Relaxed structures from a DFT study of the aqueous equilibrium [Zn(C2H4NO2)(H2O)4]⁺ ⇌ [Zn(C2H4NO2)(OH)(H2O)3] + H⁺; ligand, in any protonation state: glycinate

They can include metastable forms and fragments. Learned potentials proposed many of the starting structures.

A dissolved species (2 C, 10 H, 1 N, 5 O and 1 Zn atoms, charge +1, singlet), relaxed in B3LYP-D4 in a continuum of water:
19
pbc="F F F"
Zn 0.017 0.439 -0.392
N 0.379 -1.501 0.327
C -0.6 -1.765 1.396
C -1.842 -0.871 1.29
O -2.845 -1.169 1.958
O -1.759 0.167 0.537
H 0.246 -2.155 -0.449
H 1.333 -1.645 0.663
H -0.92 -2.817 1.418
H -0.137 -1.539 2.369
O -0.7 2.309 -1.087
O 1.556 1.401 0.624
O 0.487 0.025 -2.376
H -0.026 2.951 -1.365
H 2.383 0.902 0.736
H 1.237 -0.573 -2.531
H -1.254 2.778 -0.442
H 1.814 2.273 0.282
H 0.631 0.79 -2.958

A dissolved species (2 C, 8 H, 1 N, 4 O and 1 Zn atoms, charge +1, singlet), relaxed in B3LYP-D4 in a continuum of water:
16
pbc="F F F"
Zn 0.058 -0.808 0.28
N 0.774 1.026 -0.246
C -0.389 1.809 -0.72
C -1.611 0.941 -1.057
O -1.604 -0.286 -0.657
O -2.555 1.464 -1.662
H 1.46 0.908 -0.998
H 1.26 1.512 0.511
H -0.708 2.495 0.08
H -0.134 2.417 -1.598
O 0.897 -2.497 -0.418
O -0.22 -1.326 2.204
H 1.269 -2.456 -1.316
H -0.639 -0.651 2.766
H 1.579 -2.912 0.138
H 0.561 -1.637 2.694

A dissolved species (2 C, 14 H, 1 N, 7 O and 1 Zn atoms, charge +1, singlet), relaxed in B3LYP-D4 in a continuum of water:
25
pbc="F F F"
Zn 0.472 -0.501 -0.429
N -1.305 -0.202 0.678
C -1.49 0.889 1.656
C -1.432 2.31 1.077
O -2.016 3.202 1.728
O -0.758 2.516 0.014
H -1.437 -1.087 1.176
H -2.066 -0.17 -0.006
H -2.447 0.778 2.188
H -0.688 0.823 2.408
O 1.569 1.156 0.386
O 2.138 -0.952 -1.715
O 1.434 -1.755 1.038
O -0.429 -2.226 -1.38
O -0.233 0.826 -1.986
H 0.218 -2.819 -1.795
H -1.002 0.472 -2.46
H 2.335 1.407 -0.154
H 0.985 -2.601 1.197
H 2.972 -1.113 -1.244
H -0.991 -2.798 -0.833
H -0.583 1.54 -1.39
H 1.507 -1.336 1.911
H 0.913 1.888 0.288
H 2.335 -0.248 -2.354

A dissolved species (2 C, 10 H, 1 N, 5 O and 1 Zn atoms, charge +1, singlet), relaxed in B3LYP-D4 in a continuum of water:
19
pbc="F F F"
Zn 0.058 0.489 -0.294
N 0.383 -1.488 0.339
C -0.586 -1.777 1.41
C -1.8 -0.84 1.374
O -2.801 -1.143 2.044
O -1.696 0.234 0.678
H 0.224 -2.103 -0.463
H 1.339 -1.668 0.653
H -0.94 -2.818 1.38
H -0.101 -1.619 2.385
O -0.552 2.467 -0.756
O 1.737 1.325 0.599
O 0.314 0.12 -2.326
H -0.094 2.902 -1.494
H 1.994 2.212 0.295
H 0.984 -0.539 -2.572
H -1.5 2.555 -0.952
H 2.549 0.791 0.583
H 0.487 0.898 -2.883

A dissolved species (2 C, 12 H, 1 N, 6 O and 1 Zn atoms, charge +1, singlet), relaxed in B3LYP-D4 in a continuum of water:
22
pbc="F F F"
Zn -0.219 0.186 0.42
N 0.404 -1.283 -0.961
C 1.118 -0.605 -2.056
C 1.687 0.758 -1.64
O 1.234 1.286 -0.567
O 2.531 1.291 -2.385
H 1.031 -1.923 -0.468
H -0.36 -1.854 -1.325
H 0.41 -0.408 -2.876
H 1.933 -1.22 -2.467
O -0.74 1.916 1.571
O -1.642 -0.945 1.567
O -1.867 0.801 -0.88
O 1.193 -0.454 1.964
H -1.016 1.724 2.482
H -0.012 2.553 1.653
H -1.306 -1.795 1.896
H -2.449 -1.163 1.074
H -2.546 1.333 -0.435
H -2.35 0.076 -1.308
H 0.913 -0.262 2.874
H 2.053 -0.013 1.868

A dissolved species (2 C, 14 H, 1 N, 7 O and 1 Zn atoms, charge +1, singlet), relaxed in B3LYP-D4 in a continuum of water:
25
pbc="F F F"
Zn 0.829 -0.043 -0.559
N -1.618 1.004 2.046
C -2.299 -0.269 1.776
C -1.46 -1.164 0.867
O -0.19 -1.042 0.95
O -2.038 -1.945 0.077
H -0.852 0.867 2.709
H -2.268 1.657 2.488
H -3.257 -0.068 1.277
H -2.522 -0.844 2.695
O -0.391 1.647 -0.241
O 2.231 -1.664 -0.694
O 1.839 0.861 -2.218
O 2.217 0.845 0.807
O -0.487 -0.951 -2.011
H 2.274 1.703 -2.005
H 2.209 1.816 0.807
H 2.646 -1.761 -1.566
H -0.912 1.505 0.636
H -1.096 -1.519 -1.483
H -0.026 -1.551 -2.618
H 3.144 0.593 0.668
H 1.825 -2.526 -0.506
H -1.055 1.792 -0.932
H 1.257 1.059 -2.97

A dissolved species with 12 outer waters (2 C, 36 H, 1 N, 18 O and 1 Zn atoms, charge +1, singlet), relaxed in B3LYP-D4 in a continuum of water:
58
pbc="F F F"
Zn -0.695 -0.076 -0.839
N -0.025 -1.432 -2.355
C 0.774 -0.707 -3.353
C 1.365 0.591 -2.802
O 0.818 1.092 -1.768
O 2.329 1.11 -3.408
H 0.544 -2.156 -1.912
H -0.81 -1.908 -2.799
H 0.127 -0.414 -4.195
H 1.588 -1.32 -3.765
O -1.244 1.598 0.392
O -1.986 -1.561 0.011
O -2.245 0.569 -2.237
O 0.795 -0.634 0.632
H -1.321 1.468 1.373
H -0.544 2.287 0.281
H -1.463 -2.388 0.167
H -2.359 -1.32 0.896
H -2.805 1.288 -1.864
H -2.85 -0.198 -2.367
H 0.416 -1.071 1.431
H 1.338 0.126 0.971
O -0.203 -2.083 2.795
H -1.14 -1.793 2.838
H -0.222 -2.849 2.183
O 0.949 3.152 -0.109
H 1.059 2.549 -0.889
H 0.983 4.06 -0.445
O -1.465 1.335 3.074
H -0.585 1.056 3.448
H -1.744 2.12 3.568
O 1.997 -2.826 -0.452
H 2.806 -3.13 -0.015
H 1.761 -1.968 -0.023
O -3.619 -1.825 -2.197
H -3.171 -1.87 -1.321
H -4.568 -1.807 -2.001
O -3.467 2.63 -0.849
H -4.287 2.382 -0.396
H -2.742 2.355 -0.24
O -0.398 -3.732 0.533
H -0.638 -4.652 0.347
H 0.491 -3.583 0.126
O 4.576 1.034 0.231
H 5.394 1.374 0.623
H 4.382 1.64 -0.531
O 3.876 2.696 -1.833
H 3.294 3.349 -1.414
H 3.275 2.169 -2.423
O 0.941 0.38 3.854
H 0.754 -0.54 3.587
H 1.5 0.741 3.13
O 2.26 1.418 1.622
H 1.867 2.174 1.135
H 3.149 1.281 1.208
O -2.754 -0.967 2.538
H -3.597 -1.147 2.981
H -2.458 -0.069 2.827

A dissolved species (2 C, 7 H, 1 N, 4 O and 1 Zn atoms, singlet), relaxed in B3LYP-D4 in a continuum of water:
15
pbc="F F F"
Zn -0.665 -0.373 0.84
N 1.073 -0.366 -0.273
C 0.691 -0.143 -1.683
C -0.712 0.462 -1.837
O -1.488 0.432 -0.814
O -1.038 0.914 -2.946
H 1.631 -1.217 -0.178
H 1.661 0.401 0.065
H 0.671 -1.111 -2.205
H 1.414 0.5 -2.204
O -1.581 -1.725 1.785
O -0.489 1.307 2.085
H -1.014 -2.112 2.468
H 0.233 1.92 1.865
H -0.387 1.112 3.032

A dissolved species (2 C, 9 H, 1 N, 5 O and 1 Zn atoms, singlet), relaxed in B3LYP-D4 in a continuum of water:
18
pbc="F F F"
Zn 0.566 0.344 -0.536
N -1.478 -0.299 -0.485
C -1.628 -1.232 0.64
C -0.3 -1.893 1.03
O 0.776 -1.348 0.602
O -0.333 -2.897 1.765
H -1.667 -0.773 -1.372
H -2.152 0.465 -0.419
H -2.372 -2.018 0.443
H -1.967 -0.674 1.527
O 2.656 0.769 0.144
O 1.055 0.744 -2.355
O 0.12 2.012 0.723
H 3.245 0.982 -0.598
H 3.047 -0.019 0.556
H 0.285 0.656 -2.933
H -0.683 2.508 0.493
H 0.83 2.673 0.775

A dissolved species (2 C, 11 H, 1 N, 6 O and 1 Zn atoms, singlet), relaxed in B3LYP-D4 in a continuum of water:
21
pbc="F F F"
Zn 0.051 0.121 -0.713
N 0.932 1.063 1.002
C 0.696 0.216 2.179
C -0.517 -0.708 2.009
O -0.968 -0.88 0.829
O -0.972 -1.267 3.029
H 1.928 1.251 0.883
H 0.477 1.971 1.115
H 0.568 0.801 3.102
H 1.567 -0.442 2.328
O -1.714 1.572 -0.669
O -1.167 -1.224 -2.03
O 0.844 0.913 -2.316
O 1.58 -1.569 -0.58
H -1.933 1.902 -1.555
H -2.524 1.135 -0.36
H -1.394 -0.801 -2.873
H -2.019 -1.461 -1.631
H 1.473 1.603 -2.064
H 1.912 -1.817 -1.457
H 1.181 -2.381 -0.227

A dissolved species (2 C, 7 H, 1 N, 4 O and 1 Zn atoms, singlet), relaxed in B3LYP-D4 in a continuum of water:
15
pbc="F F F"
Zn -1.078 0.273 -0.29
N 0.961 0.602 -0.258
C 1.456 0.181 1.068
C 0.476 -0.736 1.815
O -0.729 -0.805 1.375
O 0.885 -1.334 2.823
H 1.383 0.033 -0.997
H 1.226 1.569 -0.456
H 1.59 1.071 1.701
H 2.429 -0.325 0.997
O -2.567 1.424 -0.419
O -1.327 -1.261 -1.705
H -2.461 2.037 -1.161
H -1.725 -0.984 -2.547
H -0.518 -1.744 -1.944

A dissolved species with 12 outer waters (2 C, 33 H, 1 N, 17 O and 1 Zn atoms, singlet), relaxed in B3LYP-D4 in a continuum of water:
54
pbc="F F F"
Zn -1.194 -0.085 -0.259
N -3.181 -0.926 -0.232
C -3.224 -1.958 0.812
C -1.841 -2.557 1.07
O -0.84 -1.958 0.553
O -1.745 -3.573 1.791
H -3.355 -1.337 -1.151
H -3.911 -0.228 -0.084
H -3.925 -2.775 0.582
H -3.551 -1.502 1.759
O 0.895 0.237 0.168
O -1.071 0.537 -2.112
O -1.707 1.329 1.187
H 1.469 0.222 -0.634
H 1.295 -0.413 0.805
H -0.402 1.242 -2.166
H -2.434 1.912 0.837
H -0.95 1.909 1.435
O 0.78 2.436 1.724
H 1.049 3.226 1.199
H 0.942 1.684 1.102
O 0.504 -1.385 -3.186
H 0.609 -2.066 -2.482
H -0.144 -0.723 -2.816
O 2.122 0.931 3.651
H 1.72 1.59 3.037
H 2.994 1.291 3.873
O 1.464 4.374 -0.13
H 1.431 3.744 -0.891
H 2.382 4.682 -0.098
O -3.742 2.671 0.062
H -3.658 3.636 0.036
H -3.652 2.373 -0.884
O -3.418 1.657 -2.429
H -2.496 1.242 -2.368
H -3.366 2.305 -3.147
O 1.047 -3.162 -1.071
H 0.425 -2.794 -0.405
H 1.924 -2.802 -0.82
O 1.202 2.537 -2.182
H 1.345 2.918 -3.062
H 1.812 1.769 -2.134
O 2.546 0.077 -2.058
H 3.066 -0.571 -1.533
H 1.905 -0.471 -2.579
O 2.141 -1.296 1.995
H 2.187 -0.589 2.682
H 1.638 -2.058 2.374
O 0.776 -3.502 2.93
H 1.264 -4.303 2.686
H -0.105 -3.594 2.487
O 3.484 -1.887 -0.315
H 3.166 -1.668 0.594
H 4.329 -2.346 -0.202

A dissolved species with 12 outer waters (2 C, 35 H, 1 N, 18 O and 1 Zn atoms, singlet), relaxed in B3LYP-D4 in a continuum of water:
57
pbc="F F F"
Zn 0.53 0.388 0.219
N 1.541 1.212 1.921
C 0.816 0.84 3.14
C 0.063 -0.48 2.976
O -0.083 -0.923 1.795
O -0.394 -1.046 3.998
H 2.496 0.849 1.937
H 1.608 2.228 1.837
H 0.058 1.608 3.36
H 1.47 0.768 4.023
O -1.036 1.953 0.511
O -1.025 -0.799 -0.791
O 1.193 1.381 -1.397
O 2.135 -1.112 -0.221
H -1.381 2.169 -0.388
H -1.809 1.676 1.067
H -1.421 -0.425 -1.613
H -1.774 -0.994 -0.177
H 0.48 1.922 -1.77
H 2.221 -1.157 -1.2
H 1.852 -2.001 0.096
O -3.044 -1.449 0.963
H -2.765 -2.039 1.715
H -3.865 -1.827 0.614
O -3.036 1.046 2.078
H -3.894 1.485 1.98
H -3.155 0.144 1.69
O 2.106 -0.482 -2.904
H 1.747 0.335 -2.4
H 2.914 -0.2 -3.356
O 0.504 4.121 1.284
H -0.088 3.384 1.003
H 0.901 4.438 0.459
O -1.519 2.494 -2.124
H -2.123 3.164 -2.477
H -1.703 1.668 -2.627
O -2.229 -2.874 3.131
H -1.526 -2.262 3.479
H -1.755 -3.683 2.885
O -0.427 -3.317 -1.661
H -1.258 -3.814 -1.698
H -0.68 -2.415 -1.337
O 3.254 2.775 -0.585
H 2.426 2.287 -0.904
H 2.951 3.32 0.156
O 0.009 -1.767 -4.06
H 0.816 -1.295 -3.733
H -0.145 -2.451 -3.375
O 4.426 0.43 0.429
H 4.076 1.29 0.101
H 3.696 -0.197 0.25
O 0.887 -3.344 0.867
H 0.391 -3.524 0.04
H 0.392 -2.613 1.298
O -1.868 0.02 -3.277
H -2.744 -0.288 -3.555
H -1.212 -0.619 -3.671
